Relaxed structures from a DFT study of these cases:
- RuO4 adsorbed on a full inhibitor layer of 1,2,4-triazole (bound by triazole → C2H2N3* + ½ H2; 5.6 per nm²) on bare TiN(100)
- the reaction RuO4 → RuO3* + O* at a full inhibitor layer of 1,2,4-triazole (bound by triazole → C2H2N3* + ½ H2; 5.6 per nm²) on bare TiN(100)
- the reaction [C2HN3]H* + RuO4 → [C2HN3]ORuO2(OH)* at a full inhibitor layer of 1,2,4-triazole (bound by triazole → C2H2N3* + ½ H2; 5.6 per nm²) on bare TiN(100)
- RuO4 adsorbed on a full inhibitor layer of 1,2,4-triazole (bound by triazole → C2H2N3* + ½ H2; 5.6 per nm²), less one molecule per cell, on bare TiN(100)
- the reaction RuO4 → RuO3* + O* at a full inhibitor layer of 1,2,4-triazole (bound by triazole → C2H2N3* + ½ H2; 5.6 per nm²), less one molecule per cell, on bare TiN(100)

They can include metastable forms and reference structures, such as a clean host or a free molecule. Learned potentials proposed many of the starting structures, and made any amorphous part.

A slab (C20H20N110O4RuTi80), relaxed in r2SCAN+rVV10 with the first 80 atoms held:
235
Lattice="13.3585 0 0 0 13.3585 0 0 0 27.5" pbc="T T F"
N 0 0 6
N 6.679 0 6
Ti 4.676 0.668 6
Ti 11.355 0.668 6
N 2.672 1.336 6
N 9.351 1.336 6
Ti 0.668 2.004 6
Ti 7.347 2.004 6
N 5.343 2.672 6
N 12.023 2.672 6
Ti 3.34 3.34 6
Ti 10.019 3.34 6
N 1.336 4.008 6
N 8.015 4.008 6
Ti 6.011 4.676 6
Ti 12.691 4.676 6
N 4.008 5.343 6
N 10.687 5.343 6
Ti 2.004 6.011 6
Ti 8.683 6.011 6
N 0 6.679 6
N 6.679 6.679 6
Ti 4.676 7.347 6
Ti 11.355 7.347 6
N 2.672 8.015 6
N 9.351 8.015 6
Ti 0.668 8.683 6
Ti 7.347 8.683 6
N 5.343 9.351 6
N 12.023 9.351 6
Ti 3.34 10.019 6
Ti 10.019 10.019 6
N 1.336 10.687 6
N 8.015 10.687 6
Ti 6.011 11.355 6
Ti 12.691 11.355 6
N 4.008 12.023 6
N 10.687 12.023 6
Ti 2.004 12.691 6
Ti 8.683 12.691 6
Ti 0 0 8.112
Ti 6.679 0 8.112
N 4.676 0.668 8.112
N 11.355 0.668 8.112
Ti 2.672 1.336 8.112
Ti 9.351 1.336 8.112
N 0.668 2.004 8.112
N 7.347 2.004 8.112
Ti 5.343 2.672 8.112
Ti 12.023 2.672 8.112
N 3.34 3.34 8.112
N 10.019 3.34 8.112
Ti 1.336 4.008 8.112
Ti 8.015 4.008 8.112
N 6.011 4.676 8.112
N 12.691 4.676 8.112
Ti 4.008 5.343 8.112
Ti 10.687 5.343 8.112
N 2.004 6.011 8.112
N 8.683 6.011 8.112
Ti 0 6.679 8.112
Ti 6.679 6.679 8.112
N 4.676 7.347 8.112
N 11.355 7.347 8.112
Ti 2.672 8.015 8.112
Ti 9.351 8.015 8.112
N 0.668 8.683 8.112
N 7.347 8.683 8.112
Ti 5.343 9.351 8.112
Ti 12.023 9.351 8.112
N 3.34 10.019 8.112
N 10.019 10.019 8.112
Ti 1.336 10.687 8.112
Ti 8.015 10.687 8.112
N 6.011 11.355 8.112
N 12.691 11.355 8.112
Ti 4.008 12.023 8.112
Ti 10.687 12.023 8.112
N 2.004 12.691 8.112
N 8.683 12.691 8.112
Ti 4.671 0.675 10.228
Ti 11.351 0.671 10.216
Ti 0.675 2.01 10.22
Ti 7.358 1.987 10.231
Ti 3.356 3.349 10.223
Ti 6.026 4.674 10.218
Ti 12.693 4.673 10.238
Ti 2 6.016 10.247
Ti 4.668 7.349 10.214
Ti 0.668 8.678 10.245
Ti 7.339 8.671 10.223
N 5.331 9.352 10.249
Ti 3.319 10.035 10.236
Ti 10.024 10.013 10.231
Ti 6.002 11.342 10.23
Ti 12.69 11.368 10.225
N 10.679 12.022 10.247
Ti 8.667 12.677 10.224
N 0.004 0.006 10.253
N 2.676 1.342 10.256
N 9.351 1.33 10.26
N 5.355 2.67 10.253
N 12.022 2.674 10.252
Ti 10.021 3.341 10.251
N 1.346 4.014 10.257
N 8.026 4.001 10.258
N 4.009 5.348 10.25
N 10.693 5.343 10.272
Ti 8.698 6.009 10.253
N -0.001 6.676 10.271
N 6.686 6.673 10.25
Ti 11.355 7.349 10.251
N 2.666 8.021 10.26
N 9.349 8.013 10.267
N 12.027 9.354 10.259
N 1.326 10.694 10.267
N 8.011 10.673 10.255
N 4.004 12.03 10.263
Ti 2.005 12.698 10.252
N 6.67 13.349 10.255
N 11.343 0.667 12.196
N 0.685 2.01 12.202
N 6.028 4.665 12.196
N 4.667 7.354 12.192
N 4.662 0.719 12.276
N 7.371 1.936 12.268
N 3.406 3.376 12.266
N 12.72 4.628 12.286
N 11.339 7.396 12.308
N 7.295 8.65 12.271
N 0.685 8.65 12.301
N 10.053 10.043 12.29
N 3.307 10.075 12.278
N 6.018 11.3 12.286
N 12.662 11.41 12.27
N 8.626 12.649 12.272
Ti 0 0.028 12.389
Ti 2.679 1.349 12.381
Ti 9.354 1.307 12.396
Ti 5.364 2.687 12.378
Ti 12.023 2.67 12.383
N 10.029 3.323 12.429
Ti 1.365 4.008 12.38
Ti 8.039 3.994 12.375
Ti 10.69 5.347 12.395
Ti 4.019 5.364 12.386
N 2.015 6.012 12.435
N 8.683 6.009 12.433
Ti 0.009 6.662 12.394
Ti 6.685 6.662 12.381
Ti 2.662 8.024 12.389
Ti 9.343 8.019 12.393
Ti 5.323 9.34 12.373
Ti 12.025 9.36 12.377
Ti 1.315 10.72 12.393
Ti 8.003 10.66 12.374
Ti 3.995 12.034 12.384
Ti 10.673 12.022 12.367
N 1.996 12.713 12.445
Ti 6.67 13.333 12.374
N 7.362 3.576 14.349
N 9.687 0.544 14.414
N 12.987 0.748 14.375
N 12.377 1.983 14.364
N 2.401 2.099 14.394
N 6.108 3.012 14.41
N 1.763 3.318 14.389
N 4.742 5.718 14.371
N 11.407 5.703 14.412
N 5.985 6.311 14.357
N 12.658 6.279 14.437
N 3.366 8.428 14.384
N 8.96 8.727 14.419
N 4.612 9.018 14.383
N 12.7 9.73 14.401
N 8.324 9.95 14.403
N 0.555 10.383 14.423
N 4.716 12.393 14.4
N 10.292 12.664 14.364
N 5.959 12.988 14.405
C 12.212 2.31 15.65
C 7.8 3.612 15.602
C 6.327 6.449 15.641
C 10.383 12.257 15.632
C 13.132 0.441 15.667
C 9.481 0.773 15.715
C 2.639 1.832 15.68
C 5.902 2.771 15.709
C 1.667 3.671 15.673
C 4.447 5.555 15.663
C 11.033 5.616 15.687
C 12.922 6.477 15.73
C 2.997 8.398 15.665
C 9.119 8.431 15.712
C 4.878 9.284 15.664
C 12.399 9.489 15.679
C 8.164 10.283 15.687
C 0.87 10.48 15.716
C 4.396 12.241 15.685
C 6.267 13.151 15.694
H 8.781 3.975 15.855
H 10.825 11.314 15.909
H 7.189 0.244 16.021
H 3.131 0.927 16.003
H 11.755 3.235 15.964
H 1.176 4.58 15.986
H 3.531 5.095 15.996
H 10.071 5.235 15.984
H 7.26 6.891 15.953
H 2.051 7.997 15.986
H 11.497 8.98 15.979
H 5.803 9.735 15.986
H 7.701 11.207 15.996
H 3.477 11.779 16.004
H 0.212 12.871 15.995
H 9.04 1.682 16.091
H 4.986 2.35 16.09
H 0.479 6.927 16.076
H 9.586 7.52 16.052
H 1.781 10.936 16.062
N 12.668 1.381 16.49
N 2.211 2.786 16.509
N 6.934 3.119 16.485
N 5.402 5.993 16.484
N 11.941 6.08 16.547
N 3.896 8.926 16.495
N 8.64 9.368 16.535
N 13.32 9.942 16.534
N 5.325 12.698 16.527
N 9.882 13.132 16.503
O 8.626 5.86 17.77
O 9.876 3.422 17.897
Ru 9.106 4.618 18.826
O 7.772 3.977 19.618
O 10.184 5.227 19.963

A slab (C20H20N110O4RuTi80), relaxed in r2SCAN+rVV10 with the first 80 atoms held:
235
Lattice="13.3585 0 0 0 13.3585 0 0 0 27.5" pbc="T T F"
N 0 0 6
N 6.679 0 6
Ti 4.676 0.668 6
Ti 11.355 0.668 6
N 2.672 1.336 6
N 9.351 1.336 6
Ti 0.668 2.004 6
Ti 7.347 2.004 6
N 5.343 2.672 6
N 12.023 2.672 6
Ti 3.34 3.34 6
Ti 10.019 3.34 6
N 1.336 4.008 6
N 8.015 4.008 6
Ti 6.011 4.676 6
Ti 12.691 4.676 6
N 4.008 5.343 6
N 10.687 5.343 6
Ti 2.004 6.011 6
Ti 8.683 6.011 6
N 0 6.679 6
N 6.679 6.679 6
Ti 4.676 7.347 6
Ti 11.355 7.347 6
N 2.672 8.015 6
N 9.351 8.015 6
Ti 0.668 8.683 6
Ti 7.347 8.683 6
N 5.343 9.351 6
N 12.023 9.351 6
Ti 3.34 10.019 6
Ti 10.019 10.019 6
N 1.336 10.687 6
N 8.015 10.687 6
Ti 6.011 11.355 6
Ti 12.691 11.355 6
N 4.008 12.023 6
N 10.687 12.023 6
Ti 2.004 12.691 6
Ti 8.683 12.691 6
Ti 0 0 8.112
Ti 6.679 0 8.112
N 4.676 0.668 8.112
N 11.355 0.668 8.112
Ti 2.672 1.336 8.112
Ti 9.351 1.336 8.112
N 0.668 2.004 8.112
N 7.347 2.004 8.112
Ti 5.343 2.672 8.112
Ti 12.023 2.672 8.112
N 3.34 3.34 8.112
N 10.019 3.34 8.112
Ti 1.336 4.008 8.112
Ti 8.015 4.008 8.112
N 6.011 4.676 8.112
N 12.691 4.676 8.112
Ti 4.008 5.343 8.112
Ti 10.687 5.343 8.112
N 2.004 6.011 8.112
N 8.683 6.011 8.112
Ti 0 6.679 8.112
Ti 6.679 6.679 8.112
N 4.676 7.347 8.112
N 11.355 7.347 8.112
Ti 2.672 8.015 8.112
Ti 9.351 8.015 8.112
N 0.668 8.683 8.112
N 7.347 8.683 8.112
Ti 5.343 9.351 8.112
Ti 12.023 9.351 8.112
N 3.34 10.019 8.112
N 10.019 10.019 8.112
Ti 1.336 10.687 8.112
Ti 8.015 10.687 8.112
N 6.011 11.355 8.112
N 12.691 11.355 8.112
Ti 4.008 12.023 8.112
Ti 10.687 12.023 8.112
N 2.004 12.691 8.112
N 8.683 12.691 8.112
Ti 4.672 0.675 10.228
Ti 11.351 0.672 10.216
Ti 0.675 2.011 10.22
Ti 7.359 1.989 10.231
N 5.355 2.669 10.249
Ti 3.356 3.348 10.223
Ti 6.026 4.672 10.218
Ti 12.692 4.674 10.24
Ti 2 6.016 10.25
N 6.685 6.673 10.245
Ti 4.666 7.349 10.213
Ti 0.668 8.678 10.247
Ti 7.34 8.673 10.221
N 5.331 9.352 10.248
Ti 3.319 10.034 10.236
Ti 10.025 10.014 10.232
Ti 6.002 11.342 10.231
Ti 12.69 11.367 10.226
N 10.679 12.022 10.248
Ti 8.667 12.676 10.225
N 0.004 0.006 10.252
N 2.676 1.341 10.257
N 9.351 1.331 10.257
N 12.022 2.675 10.253
Ti 10.02 3.343 10.255
N 1.346 4.014 10.256
N 8.026 4.001 10.264
N 4.009 5.348 10.252
N 10.692 5.343 10.276
Ti 8.699 6.006 10.255
N 13.357 6.677 10.27
Ti 11.355 7.349 10.252
N 2.666 8.02 10.261
N 9.35 8.013 10.264
N 12.027 9.354 10.261
N 1.326 10.694 10.266
N 8.011 10.673 10.256
N 4.004 12.03 10.262
Ti 2.005 12.698 10.253
N 6.671 13.349 10.256
N 11.344 0.667 12.195
N 0.685 2.011 12.202
N 6.027 4.665 12.197
N 4.664 7.354 12.19
N 4.664 0.717 12.276
N 7.374 1.94 12.271
N 3.406 3.373 12.265
N 12.719 4.629 12.289
N 11.338 7.395 12.31
N 0.685 8.65 12.302
N 7.295 8.652 12.27
N 10.053 10.046 12.291
N 3.306 10.074 12.279
N 6.017 11.3 12.286
N 12.662 11.41 12.272
N 8.627 12.647 12.272
Ti 0.001 0.023 12.384
Ti 9.351 1.314 12.388
Ti 2.677 1.353 12.383
Ti 5.37 2.678 12.372
Ti 12.026 2.668 12.382
N 10.028 3.323 12.432
Ti 1.365 4.011 12.377
Ti 8.032 3.998 12.391
Ti 10.688 5.342 12.403
Ti 4.021 5.356 12.386
N 2.015 6.011 12.437
N 8.681 6.01 12.434
Ti 0.003 6.665 12.395
Ti 6.683 6.669 12.362
Ti 2.666 8.02 12.392
Ti 9.346 8.016 12.386
Ti 5.321 9.344 12.371
Ti 12.025 9.364 12.379
Ti 1.317 10.716 12.392
Ti 8.004 10.655 12.377
Ti 3.993 12.037 12.384
Ti 10.671 12.027 12.369
N 1.997 12.713 12.444
Ti 6.671 13.326 12.374
N 5.98 6.345 14.326
N 9.673 0.562 14.398
N 12.989 0.734 14.373
N 12.389 1.973 14.364
N 2.383 2.104 14.399
N 6.1 2.974 14.39
N 1.77 3.336 14.386
N 7.328 3.598 14.39
N 4.762 5.706 14.384
N 11.41 5.695 14.439
N 12.652 6.291 14.43
N 3.38 8.425 14.393
N 8.979 8.716 14.403
N 4.618 9.033 14.382
N 12.702 9.74 14.406
N 8.332 9.933 14.419
N 0.566 10.378 14.422
N 4.709 12.4 14.4
N 10.287 12.687 14.374
N 5.964 12.969 14.409
C 12.232 2.299 15.65
C 6.352 6.531 15.589
C 10.367 12.303 15.65
C 13.132 0.423 15.664
C 9.446 0.811 15.69
C 2.606 1.838 15.689
C 5.838 2.713 15.672
C 1.679 3.7 15.667
C 7.687 3.662 15.672
C 4.514 5.552 15.687
C 11.078 5.597 15.728
C 12.951 6.495 15.713
C 3.02 8.4 15.676
C 9.198 8.413 15.683
C 4.889 9.313 15.659
C 12.404 9.513 15.688
C 8.22 10.253 15.71
C 0.886 10.481 15.712
C 4.383 12.25 15.683
C 6.274 13.116 15.699
H 7.273 7.024 15.853
H 10.818 11.371 15.949
H 7.205 0.187 16.032
H 3.073 0.923 16.02
H 8.976 1.719 16.033
H 4.929 2.232 15.993
H 11.795 3.236 15.96
H 8.607 4.118 15.995
H 1.21 4.622 15.972
H 0.51 6.964 16.029
H 9.688 7.504 15.993
H 2.084 7.987 16.01
H 11.497 9.018 15.996
H 5.808 9.783 15.97
H 7.756 11.168 16.047
H 3.452 11.81 15.998
H 0.203 12.847 15.99
H 3.633 5.056 16.061
H 10.138 5.193 16.065
H 1.806 10.925 16.051
N 12.678 1.366 16.49
N 2.198 2.807 16.511
N 6.801 3.116 16.505
N 5.476 6.049 16.47
N 3.917 8.947 16.498
N 8.743 9.338 16.533
N 13.333 9.96 16.537
N 5.32 12.681 16.529
N 9.847 13.188 16.501
N 12.006 6.079 16.559
O 8.409 6.117 17.745
O 6.588 8.099 18.395
Ru 7.456 6.786 18.986
O 6.41 5.635 19.615
O 8.469 7.311 20.22

A slab (C20H20N110O4RuTi80), relaxed in r2SCAN+rVV10 with the first 80 atoms held:
235
Lattice="13.3585 0 0 0 13.3585 0 0 0 27.5" pbc="T T F"
N 0 0 6
N 6.679 0 6
Ti 4.676 0.668 6
Ti 11.355 0.668 6
N 2.672 1.336 6
N 9.351 1.336 6
Ti 0.668 2.004 6
Ti 7.347 2.004 6
N 5.343 2.672 6
N 12.023 2.672 6
Ti 3.34 3.34 6
Ti 10.019 3.34 6
N 1.336 4.008 6
N 8.015 4.008 6
Ti 6.011 4.676 6
Ti 12.691 4.676 6
N 4.008 5.343 6
N 10.687 5.343 6
Ti 2.004 6.011 6
Ti 8.683 6.011 6
N 0 6.679 6
N 6.679 6.679 6
Ti 4.676 7.347 6
Ti 11.355 7.347 6
N 2.672 8.015 6
N 9.351 8.015 6
Ti 0.668 8.683 6
Ti 7.347 8.683 6
N 5.343 9.351 6
N 12.023 9.351 6
Ti 3.34 10.019 6
Ti 10.019 10.019 6
N 1.336 10.687 6
N 8.015 10.687 6
Ti 6.011 11.355 6
Ti 12.691 11.355 6
N 4.008 12.023 6
N 10.687 12.023 6
Ti 2.004 12.691 6
Ti 8.683 12.691 6
Ti 0 0 8.112
Ti 6.679 0 8.112
N 4.676 0.668 8.112
N 11.355 0.668 8.112
Ti 2.672 1.336 8.112
Ti 9.351 1.336 8.112
N 0.668 2.004 8.112
N 7.347 2.004 8.112
Ti 5.343 2.672 8.112
Ti 12.023 2.672 8.112
N 3.34 3.34 8.112
N 10.019 3.34 8.112
Ti 1.336 4.008 8.112
Ti 8.015 4.008 8.112
N 6.011 4.676 8.112
N 12.691 4.676 8.112
Ti 4.008 5.343 8.112
Ti 10.687 5.343 8.112
N 2.004 6.011 8.112
N 8.683 6.011 8.112
Ti 0 6.679 8.112
Ti 6.679 6.679 8.112
N 4.676 7.347 8.112
N 11.355 7.347 8.112
Ti 2.672 8.015 8.112
Ti 9.351 8.015 8.112
N 0.668 8.683 8.112
N 7.347 8.683 8.112
Ti 5.343 9.351 8.112
Ti 12.023 9.351 8.112
N 3.34 10.019 8.112
N 10.019 10.019 8.112
Ti 1.336 10.687 8.112
Ti 8.015 10.687 8.112
N 6.011 11.355 8.112
N 12.691 11.355 8.112
Ti 4.008 12.023 8.112
Ti 10.687 12.023 8.112
N 2.004 12.691 8.112
N 8.683 12.691 8.112
N 6.691 0.01 10.24
N 9.352 1.335 10.178
Ti 0.639 2.005 10.247
N 12.012 2.662 10.239
Ti 3.345 3.338 10.224
N 8.027 4.008 10.237
Ti 6.049 4.661 10.236
Ti 8.701 5.993 10.228
N 6.678 6.679 10.238
Ti 4.653 7.342 10.203
N 9.35 8.018 10.248
Ti 0.67 8.666 10.238
Ti 7.328 8.682 10.208
N 5.335 9.367 10.244
Ti 3.331 10.038 10.233
Ti 10.032 10.027 10.22
Ti 12.699 11.368 10.225
N 10.68 12.035 10.248
N 13.351 0.003 10.257
Ti 4.722 0.671 10.258
Ti 11.309 0.704 10.286
N 2.675 1.34 10.278
Ti 7.405 1.991 10.318
N 5.364 2.67 10.253
Ti 10.013 3.333 10.303
N 1.328 4.003 10.268
Ti 12.649 4.639 10.297
N 4.008 5.338 10.258
N 10.683 5.341 10.261
Ti 1.982 6.002 10.258
N 13.346 6.654 10.269
Ti 11.353 7.318 10.261
N 2.666 8.013 10.26
N 12.026 9.341 10.259
N 1.332 10.689 10.262
N 8.014 10.685 10.26
Ti 6.023 11.389 10.262
N 4.016 12.038 10.252
Ti 2.02 12.704 10.255
Ti 8.659 12.721 10.281
N 0.649 1.992 12.237
N 10.034 3.388 12.192
N 6.047 4.675 12.214
N 4.659 7.356 12.182
N 4.702 0.722 12.315
N 11.325 0.694 12.309
N 7.366 2.046 12.255
N 3.399 3.357 12.266
N 12.665 4.578 12.324
N 8.647 6.086 12.253
Ti 6.643 6.71 12.344
N 11.315 7.346 12.342
Ti 9.363 8.031 12.347
N 0.694 8.623 12.27
N 7.284 8.66 12.251
N 10.059 10.027 12.284
N 3.31 10.065 12.266
N 6.043 11.322 12.334
N 12.683 11.371 12.27
N 8.678 12.598 12.272
Ti 2.663 1.372 12.406
Ti 5.363 2.659 12.367
Ti 1.351 4.009 12.381
Ti 4.019 5.335 12.38
N 2.011 5.998 12.429
Ti 13.352 6.669 12.383
Ti 2.692 7.993 12.396
Ti 5.314 9.37 12.36
Ti 12.04 9.356 12.371
Ti 7.99 10.628 12.374
Ti 1.335 10.67 12.387
Ti 10.67 11.985 12.37
Ti 3.995 12.065 12.366
N 2.014 12.699 12.414
Ti 0.049 13.32 12.383
Ti 11.998 2.557 12.82
Ti 8.07 4.033 12.782
Ti 10.562 5.297 12.79
Ti 6.858 0.063 12.934
Ti 9.419 1.343 13.399
O 9.238 4.762 14.167
O 7.855 0.595 14.277
O 10.716 2.599 14.334
N 5.925 6.43 14.335
N 4.637 9.141 14.345
N 13.261 0.361 14.442
N 2.316 2.134 14.433
N 1.806 3.412 14.382
N 4.77 5.678 14.372
N 12.858 6.31 14.446
N 3.479 8.395 14.432
N 8.952 8.642 14.375
N 12.78 9.568 14.378
N 8.289 9.848 14.419
N 0.633 10.226 14.425
N 10.524 12.141 14.422
N 4.395 12.36 14.433
N 5.89 2.795 14.456
N 12.858 1.654 14.599
N 6.94 3.665 14.589
N 11.63 5.721 14.578
N 5.674 12.795 14.623
N 10.271 0.037 14.893
Ru 9.126 3.055 15.19
H 10.703 10.3 15.421
C 10.58 11.357 15.5
C 6.129 6.825 15.594
C 9.105 8.27 15.648
C 12.559 9.139 15.621
C 4.887 9.571 15.582
C 3.853 12.321 15.65
C 2.422 1.858 15.735
C 5.419 2.634 15.701
C 1.675 3.792 15.653
C 4.405 5.662 15.656
C 13.31 6.454 15.688
C 3.174 8.412 15.732
C 1.017 10.138 15.7
C 8.112 10.099 15.718
C 13.35 13.225 15.683
H 5.727 10.2 15.814
H 2.821 12.061 15.808
C 12.736 1.842 15.914
H 4.603 1.974 15.924
C 6.956 4.02 15.905
H 1.273 4.747 15.934
C 11.451 5.547 15.893
H 0.9 6.909 15.904
H 9.579 7.337 15.917
H 6.953 7.456 15.883
H 11.682 8.575 15.896
H 0.242 12.201 15.886
C 5.81 12.977 15.94
H 3.549 5.113 16.01
H 2.773 0.913 16.11
H 1.943 10.537 16.071
H 7.665 11.016 16.073
H 2.335 7.89 16.152
C 10.221 13.272 16.222
H 12.418 2.78 16.343
H 7.563 4.827 16.284
H 10.564 5.086 16.302
N 5.219 6.361 16.448
H 6.724 13.355 16.374
N 2.059 2.867 16.529
N 4.001 9.145 16.478
N 8.592 9.141 16.519
N 0.158 9.48 16.481
N 13.048 0.759 16.624
N 6.042 3.36 16.617
N 12.474 5.99 16.623
N 10.412 12.016 16.637
N 4.695 12.69 16.619
O 8.804 2.384 16.703
H 10.046 0.742 16.884

A slab (C20H20N110O4RuTi80), relaxed in r2SCAN+rVV10 with the first 80 atoms held:
235
Lattice="13.3585 0 0 0 13.3585 0 0 0 27.5" pbc="T T F"
N 0 0 6
N 6.679 0 6
Ti 4.676 0.668 6
Ti 11.355 0.668 6
N 2.672 1.336 6
N 9.351 1.336 6
Ti 0.668 2.004 6
Ti 7.347 2.004 6
N 5.343 2.672 6
N 12.023 2.672 6
Ti 3.34 3.34 6
Ti 10.019 3.34 6
N 1.336 4.008 6
N 8.015 4.008 6
Ti 6.011 4.676 6
Ti 12.691 4.676 6
N 4.008 5.343 6
N 10.687 5.343 6
Ti 2.004 6.011 6
Ti 8.683 6.011 6
N 0 6.679 6
N 6.679 6.679 6
Ti 4.676 7.347 6
Ti 11.355 7.347 6
N 2.672 8.015 6
N 9.351 8.015 6
Ti 0.668 8.683 6
Ti 7.347 8.683 6
N 5.343 9.351 6
N 12.023 9.351 6
Ti 3.34 10.019 6
Ti 10.019 10.019 6
N 1.336 10.687 6
N 8.015 10.687 6
Ti 6.011 11.355 6
Ti 12.691 11.355 6
N 4.008 12.023 6
N 10.687 12.023 6
Ti 2.004 12.691 6
Ti 8.683 12.691 6
Ti 0 0 8.112
Ti 6.679 0 8.112
N 4.676 0.668 8.112
N 11.355 0.668 8.112
Ti 2.672 1.336 8.112
Ti 9.351 1.336 8.112
N 0.668 2.004 8.112
N 7.347 2.004 8.112
Ti 5.343 2.672 8.112
Ti 12.023 2.672 8.112
N 3.34 3.34 8.112
N 10.019 3.34 8.112
Ti 1.336 4.008 8.112
Ti 8.015 4.008 8.112
N 6.011 4.676 8.112
N 12.691 4.676 8.112
Ti 4.008 5.343 8.112
Ti 10.687 5.343 8.112
N 2.004 6.011 8.112
N 8.683 6.011 8.112
Ti 0 6.679 8.112
Ti 6.679 6.679 8.112
N 4.676 7.347 8.112
N 11.355 7.347 8.112
Ti 2.672 8.015 8.112
Ti 9.351 8.015 8.112
N 0.668 8.683 8.112
N 7.347 8.683 8.112
Ti 5.343 9.351 8.112
Ti 12.023 9.351 8.112
N 3.34 10.019 8.112
N 10.019 10.019 8.112
Ti 1.336 10.687 8.112
Ti 8.015 10.687 8.112
N 6.011 11.355 8.112
N 12.691 11.355 8.112
Ti 4.008 12.023 8.112
Ti 10.687 12.023 8.112
N 2.004 12.691 8.112
N 8.683 12.691 8.112
Ti 4.674 0.676 10.228
Ti 11.349 0.672 10.218
Ti 0.674 2.01 10.22
Ti 7.362 1.988 10.24
Ti 3.355 3.348 10.224
Ti 6.022 4.676 10.214
Ti 12.691 4.672 10.241
N 4.007 5.349 10.248
Ti 1.999 6.016 10.247
N 6.685 6.675 10.249
Ti 4.666 7.351 10.212
Ti 0.67 8.677 10.245
Ti 7.34 8.671 10.221
N 5.331 9.354 10.246
Ti 3.318 10.036 10.234
Ti 10.025 10.011 10.228
Ti 6.004 11.344 10.231
Ti 12.693 11.366 10.222
N 10.68 12.02 10.243
Ti 8.668 12.678 10.226
N 0.004 0.006 10.253
N 2.677 1.342 10.256
N 9.351 1.33 10.269
N 5.357 2.67 10.255
N 12.022 2.673 10.254
Ti 10.023 3.341 10.254
N 1.345 4.014 10.258
N 8.025 4.002 10.253
N 10.692 5.341 10.28
Ti 8.698 6.007 10.258
N 13.357 6.676 10.267
Ti 11.354 7.346 10.251
N 2.666 8.021 10.261
N 9.349 8.011 10.264
N 12.028 9.351 10.258
N 1.326 10.695 10.265
N 8.012 10.674 10.256
N 4.004 12.031 10.26
Ti 2.006 12.699 10.253
N 6.672 13.351 10.258
N 11.345 0.663 12.198
N 0.685 2.01 12.204
N 6.016 4.673 12.188
N 4.662 7.36 12.19
N 4.666 0.721 12.275
N 7.374 1.945 12.296
N 3.403 3.377 12.266
N 12.718 4.626 12.29
N 11.338 7.389 12.313
N 0.688 8.65 12.299
N 7.294 8.653 12.27
N 10.054 10.038 12.285
N 3.304 10.076 12.274
N 6.019 11.302 12.288
N 12.666 11.405 12.268
N 8.632 12.644 12.274
Ti 0.009 0.031 12.385
Ti 9.351 1.295 12.416
Ti 2.686 1.358 12.381
Ti 5.377 2.678 12.373
Ti 12.018 2.667 12.384
N 10.028 3.321 12.43
Ti 1.359 4.004 12.382
Ti 8.035 4.011 12.357
Ti 10.697 5.347 12.412
Ti 4.016 5.352 12.378
N 2.015 6.012 12.432
N 8.68 6.013 12.435
Ti 0.007 6.666 12.388
Ti 6.67 6.674 12.375
Ti 2.671 8.024 12.394
Ti 9.342 8.009 12.385
Ti 5.325 9.35 12.366
Ti 12.025 9.353 12.374
Ti 1.311 10.717 12.393
Ti 8.009 10.657 12.374
Ti 3.989 12.038 12.379
Ti 10.688 12.012 12.359
N 1.997 12.714 12.444
Ti 6.667 13.329 12.377
N 7.301 3.76 14.321
N 9.709 0.467 14.412
N 13.004 0.755 14.379
N 12.364 1.973 14.371
N 2.424 2.106 14.394
N 1.751 3.307 14.395
N 4.726 5.71 14.363
N 12.683 6.303 14.412
N 5.934 6.372 14.36
N 3.391 8.45 14.404
N 8.97 8.704 14.406
N 4.625 9.066 14.371
N 12.704 9.708 14.398
N 8.342 9.93 14.414
N 0.546 10.386 14.426
N 4.691 12.409 14.395
N 10.353 12.601 14.36
N 5.943 12.985 14.405
N 6.14 3.029 14.45
N 11.451 5.689 14.471
C 7.715 4.024 15.538
C 4.369 5.635 15.647
C 6.188 6.647 15.641
C 4.877 9.427 15.631
C 10.466 12.191 15.623
C 13.125 0.43 15.668
C 9.496 0.674 15.721
C 2.676 1.843 15.679
C 12.155 2.273 15.656
C 1.641 3.649 15.681
H 8.605 4.589 15.748
C 13.057 6.476 15.679
C 9.153 8.392 15.691
C 3.018 8.5 15.684
C 12.409 9.451 15.674
C 8.209 10.249 15.704
C 0.853 10.488 15.72
C 4.35 12.288 15.677
C 6.238 13.161 15.695
C 5.975 2.873 15.761
C 11.204 5.544 15.778
H 0.632 6.939 15.947
H 5.79 9.92 15.921
H 10.94 11.263 15.894
H 7.157 0.257 16.021
H 3.199 0.957 15.999
H 11.667 3.18 15.971
H 1.118 4.535 16.003
H 3.466 5.144 15.97
H 7.069 7.183 15.958
H 9.628 7.472 16
H 2.084 8.1 16.038
H 11.519 8.919 15.971
H 7.759 11.173 16.033
H 3.418 11.852 15.991
H 0.224 12.868 15.993
O 8.848 1.737 16.107
H 1.753 10.963 16.071
H 5.157 2.331 16.206
H 10.322 5.066 16.175
N 12.61 1.342 16.495
N 2.216 2.778 16.513
N 6.942 3.475 16.479
N 5.247 6.202 16.474
N 3.9 9.105 16.479
N 8.696 9.32 16.534
N 13.315 9.925 16.534
N 5.277 12.741 16.524
N 9.939 13.039 16.504
N 12.171 6.019 16.566
Ru 8.409 2.351 17.913
O 9.135 3.864 18.121
H 10.069 0.673 18.232
O 7.033 1.627 18.535
O 9.702 1.352 18.83
